Relaxed surfaces of Ir2SnTeSe2 (P21)

Miller indices refer to the conventional cell with roughly a = 6.2 Å, b = 6.2 Å, c = 6.2 Å, beta = 90.3°. A slab's termination, or an adsorbate's site, needn't be the most stable one. Unless it was free, the lattice is the bulk crystal's, which may come from another functional.

A (001) slab (8 Ir, 8 Se, 4 Sn and 4 Te atoms), relaxed in RPBE:
24
Lattice="6.3467 0 0 0 6.3372 0 0 0 25.5673" pbc="T T F"
Te 1.981 0.947 6.871
Se 0.646 4.199 7.447
Ir 2.795 3.201 8.063
Ir 6.236 0.017 8.393
Se 5.12 2.43 8.77
Sn 3.59 5.662 8.755
Sn 1.703 2.231 10.251
Se 0.214 5.425 10.563
Ir 5.693 3.146 11.195
Ir 2.53 6.254 11.2
Se 4.795 0.723 11.961
Te 3.25 3.863 12.005
Te 1.526 0.694 13.563
Se 6.328 3.892 13.606
Ir 2.246 3.086 14.367
Ir 5.43 6.315 14.372
Se 4.562 2.257 15.005
Sn 3.073 5.4 15.317
Sn 1.186 2.494 16.813
Se 6.002 5.599 16.798
Ir 4.887 3.185 17.174
Ir 1.981 0.032 17.504
Se 4.13 1.031 18.121
Te 2.795 4.115 18.697

A (001) slab with C added as an adsorbate (1 C, 8 Ir, 8 Se, 4 Sn and 4 Te atoms), relaxed in RPBE with the first 16 atoms held:
25
Lattice="0 6.3372 0 -6.3467 0 0 0 0 25.5673" pbc="T T F"
Te -4.366 0.947 5.621
Se -5.701 4.199 6.197
Ir -3.551 3.201 6.813
Ir -0.111 0.017 7.143
Se -1.226 2.43 7.52
Sn -2.757 5.662 7.505
Sn -4.643 2.231 9.001
Se -6.133 5.425 9.313
Ir -0.654 3.146 9.945
Ir -3.817 6.254 9.95
Se -1.552 0.723 10.711
Te -3.097 3.863 10.755
Te -4.82 0.694 12.313
Se -0.019 3.892 12.356
Ir -4.1 3.086 13.117
Ir -0.917 6.315 13.122
Se -1.8 2.158 13.95
Sn -3.306 5.444 14.14
Se -0.184 5.455 15.325
Sn -4.988 2.775 15.594
C -0.027 0.775 16.374
Ir -1.325 2.13 16.369
Ir -4.508 0.243 16.491
Te -3.146 4.191 17.361
Se -2.975 1.305 18.041

A (001) slab with C added as an adsorbate (1 C, 8 Ir, 8 Se, 4 Sn and 4 Te atoms), relaxed in RPBE with the first 16 atoms held:
25
Lattice="0 6.3372 0 -6.3467 0 0 0 0 25.5673" pbc="T T F"
Te -4.366 0.947 5.621
Se -5.701 4.199 6.197
Ir -3.551 3.201 6.813
Ir -0.111 0.017 7.143
Se -1.226 2.43 7.52
Sn -2.757 5.662 7.505
Sn -4.643 2.231 9.001
Se -6.133 5.425 9.313
Ir -0.654 3.146 9.945
Ir -3.817 6.254 9.95
Se -1.552 0.723 10.711
Te -3.097 3.863 10.755
Te -4.82 0.694 12.313
Se -0.019 3.892 12.356
Ir -4.1 3.086 13.117
Ir -0.917 6.315 13.122
Se -1.784 2.26 13.727
Sn -3.29 5.411 14.18
Sn -5.109 2.356 15.524
Se -0.274 5.477 15.482
Ir -1.327 3.208 15.911
Ir -4.383 6.315 16.419
Se -2.331 1.102 17.295
C -2.384 3.043 17.482
Te -4.202 4.081 17.836

A (001) slab with C added as an adsorbate (1 C, 8 Ir, 8 Se, 4 Sn and 4 Te atoms), relaxed in RPBE with the first 16 atoms held:
25
Lattice="0 6.3372 0 -6.3467 0 0 0 0 25.5673" pbc="T T F"
Te -4.366 0.947 5.621
Se -5.701 4.199 6.197
Ir -3.551 3.201 6.813
Ir -0.111 0.017 7.143
Se -1.226 2.43 7.52
Sn -2.757 5.662 7.505
Sn -4.643 2.231 9.001
Se -6.133 5.425 9.313
Ir -0.654 3.146 9.945
Ir -3.817 6.254 9.95
Se -1.552 0.723 10.711
Te -3.097 3.863 10.755
Te -4.82 0.694 12.313
Se -0.019 3.892 12.356
Ir -4.1 3.086 13.117
Ir -0.917 6.315 13.122
Se -1.791 2.265 13.771
Sn -3.259 5.417 14.025
Sn -4.975 2.581 15.589
Se -0.17 5.75 15.611
Ir -4.216 0.128 16.237
Ir -1.073 3.376 16.567
Se -2.062 1.012 17.002
Te -3.522 4.227 17.455
C -0.278 3.539 18.072

A (001) slab (8 Ir, 8 Se, 4 Sn and 4 Te atoms), relaxed in RPBE with the first 16 atoms held:
24
Lattice="0 6.3372 0 -6.3467 0 0 0 0 25.5673" pbc="T T F"
Te -4.366 0.947 5.621
Se -5.701 4.199 6.197
Ir -3.551 3.201 6.813
Ir -0.111 0.017 7.143
Se -1.226 2.43 7.52
Sn -2.757 5.662 7.505
Sn -4.643 2.231 9.001
Se -6.133 5.425 9.313
Ir -0.654 3.146 9.945
Ir -3.817 6.254 9.95
Se -1.552 0.723 10.711
Te -3.097 3.863 10.755
Te -4.82 0.694 12.313
Se -0.019 3.892 12.356
Ir -4.1 3.086 13.117
Ir -0.917 6.315 13.122
Se -1.773 2.196 13.808
Sn -3.264 5.422 14.09
Sn -5.05 2.412 15.564
Se -0.192 5.913 15.572
Ir -1.337 1.804 16.117
Ir -4.265 6.274 16.372
Te -2.962 3.649 17.334
Se -2.678 0.881 17.972
